Relaxed structures: Pnnm CaCl2(010) on Pn-3m Cu2O(110)

1 cell of CaCl2(010) on 1 of Cu2O(110), with [001] along [001]; the film is strained by +2.4% and −3.4% in the plane and +1.0% along its normal. The learned potential PET-MAD placed the film on the substrate, for up to three pairs of terminations. DFT then relaxed up to 6 Å on each side of the interface, with the rest of the substrate held and the rest of the film rigid, and the same atoms of each slab alone.

The interface (6 Ca, 12 Cl, 32 Cu and 16 O atoms), relaxed in r2SCAN+rVV10:
66
Lattice="4.2398 0 0 0 5.996 0 0 0 56" pbc="T T F"
Cu 1.817 3.002 7.153
O 2.245 0.005 7.835
O 0.049 3.002 7.806
Cu 3.363 1.411 7.964
Cu 3.365 4.595 7.968
Cu 1.143 0.005 9.282
Cu 0.923 2.997 9.469
O 0.05 0.005 10.782
Cu 3.24 1.518 10.825
O 2.153 3.004 10.849
Cu 3.244 4.486 10.82
Cu 1.06 0 12.304
Cu 1.06 2.998 12.304
O 2.12 0 13.803
Cu 3.18 1.499 13.803
O 0 2.998 13.803
Cu 3.18 4.497 13.803
Cu 1.06 0 15.302
Cu 1.06 2.998 15.302
O 0 0 16.801
Cu 3.18 1.499 16.801
O 2.12 2.998 16.801
Cu 3.18 4.497 16.801
Cu 1.06 0 18.3
Cu 1.06 2.998 18.3
O 2.12 0 19.799
Cu 3.18 1.499 19.799
O 0 2.998 19.799
Cu 3.18 4.497 19.799
Cu 1.06 0 21.298
Cu 1.06 2.998 21.298
O 0 0 22.797
Cu 3.18 1.499 22.797
O 2.12 2.998 22.797
Cu 3.18 4.497 22.797
Cu 1.06 0 24.296
Cu 1.06 2.998 24.296
O 2.19 0.001 25.726
Cu 3.241 4.49 25.727
Cu 3.23 1.515 25.761
O 0.066 2.999 25.84
Cu 0.931 5.959 27.06
Cu 0.867 2.985 27.516
O 3.935 5.94 28.423
Cu 2.905 1.568 28.487
Cu 2.877 4.416 28.625
O 1.796 2.998 29.112
Cu 1.123 0.038 29.616
Cl 2.588 0.628 31.085
Ca 0.771 2.649 31.261
Cl 2.866 3.786 32.499
Cl 0.551 1.123 33.626
Ca 2.683 5.674 34.575
Cl 0.573 4.29 35.65
Cl 2.692 1.288 36.752
Ca 0.571 2.666 37.833
Cl 2.691 4.044 38.915
Cl 0.571 1.049 40.023
Ca 2.692 5.667 41.103
Cl 0.573 4.29 42.186
Cl 2.692 1.288 43.288
Ca 0.571 2.665 44.362
Cl 2.692 4.114 45.368
Cl 0.574 1.167 46.623
Ca 2.694 5.608 47.606
Cl 0.574 4.594 48.868

The strained slab of Pnnm CaCl2(010) alone (6 Ca and 12 Cl atoms), relaxed in r2SCAN+rVV10:
18
Lattice="4.2398 0 0 0 5.996 0 0 0 32" pbc="T T F"
Cl 2.692 1.593 6.601
Ca 0.571 2.61 7.867
Cl 2.691 4.171 8.842
Cl 0.57 1.119 10.106
Ca 2.69 5.664 11.106
Cl 0.571 4.293 12.181
Cl 2.69 1.291 13.283
Ca 0.57 2.668 14.363
Cl 2.689 4.047 15.445
Cl 0.57 1.052 16.553
Ca 2.69 5.669 17.633
Cl 0.571 4.293 18.717
Cl 2.69 1.291 19.819
Ca 0.57 2.667 20.892
Cl 2.69 4.116 21.899
Cl 0.573 1.17 23.154
Ca 2.692 5.61 24.136
Cl 0.573 4.596 25.399
